Relaxed surfaces of Ba2SrTeO6 (R-3)

Miller indices refer to the conventional cell with roughly a = 6.1 Å, c = 14.8 Å. A slab's termination, or an adsorbate's site, needn't be the most stable one. Unless it was free, the lattice is the bulk crystal's, which may come from another functional.

A (01-12) slab (6 Ba, 18 O, 3 Sr and 3 Te atoms), relaxed in r2SCAN with the first 10 atoms held:
30
Lattice="6.051 0 0 0 6.1124 0 0 0 27.0126" pbc="T T F"
O 4.607 1.199 12.238
O 1.272 1.491 12.2
Te 0.062 0 12.424
Sr 3.087 3.056 12.424
O 4.902 4.621 12.649
O 1.567 4.913 12.611
O 0.063 0.292 14.336
Ba 3.137 0 14.561
Ba 0.074 3.056 14.588
O 3.148 2.764 14.813
O 4.387 4.354 7.94
Sr 0.027 6.078 7.932
O 1.689 4.332 8.033
Te 3.063 3.075 8.323
O 1.747 1.69 8.378
O 4.392 1.705 8.35
Ba 0.032 3.057 10.215
O 3.11 3.354 10.157
Ba 3.032 0.018 10.256
O 0.063 5.841 10.46
O 1.624 4.235 16.52
O 4.328 4.541 16.577
Te 3.13 3.024 16.734
Sr 0.078 0.008 16.77
O 1.925 1.521 16.876
O 4.649 1.86 16.908
Ba 0.21 3.206 18.729
O 3.051 3.267 18.656
Ba 2.96 5.978 18.746
O 0.533 5.618 19.092
